Relaxed surfaces of TeSe2 (P-1)

Miller indices refer to the conventional cell with roughly a = 6.8 Å, b = 6.8 Å, c = 6.8 Å, alpha = 115.2°, beta = 115.2°, gamma = 115.2°. A slab's termination, or an adsorbate's site, needn't be the most stable one. Unless it was free, the lattice is the bulk crystal's, which may come from another functional.

A (02-1) slab (20 Se and 10 Te atoms), relaxed in r2SCAN+rVV10:
30
Lattice="6.6672 0 0 -1.8239 8.8752 0 0 0 29.0371" pbc="T T F"
Se 1.497 5.04 7.287
Se 2.659 2.994 7.364
Te 5.747 4.203 7.359
Te 2.683 2.385 9.836
Se 5.704 3.589 9.833
Se 0.239 1.487 9.946
Se 2.315 8.304 9.965
Se 3.487 6.216 10.246
Te -0.099 7.408 10.186
Se -0.136 7.063 12.705
Te 3.492 5.922 12.773
Se 1.08 4.984 12.982
Se 4.94 2.95 13.159
Se 6.14 0.859 13.268
Te 2.513 2.025 13.288
Te 6.135 0.23 15.75
Se 2.508 1.396 15.769
Se 1.884 8.18 15.878
Se -0.923 6.146 16.056
Se 0.293 4.067 16.333
Te 3.332 5.208 16.265
Se 3.337 4.914 18.791
Te 0.256 3.722 18.851
Se 1.742 0.768 19.091
Se 4.509 2.826 19.072
Se 1.12 7.541 19.204
Te 4.141 8.745 19.201
Te 1.077 6.927 21.678
Se 4.165 8.136 21.673
Se 5.327 6.09 21.75
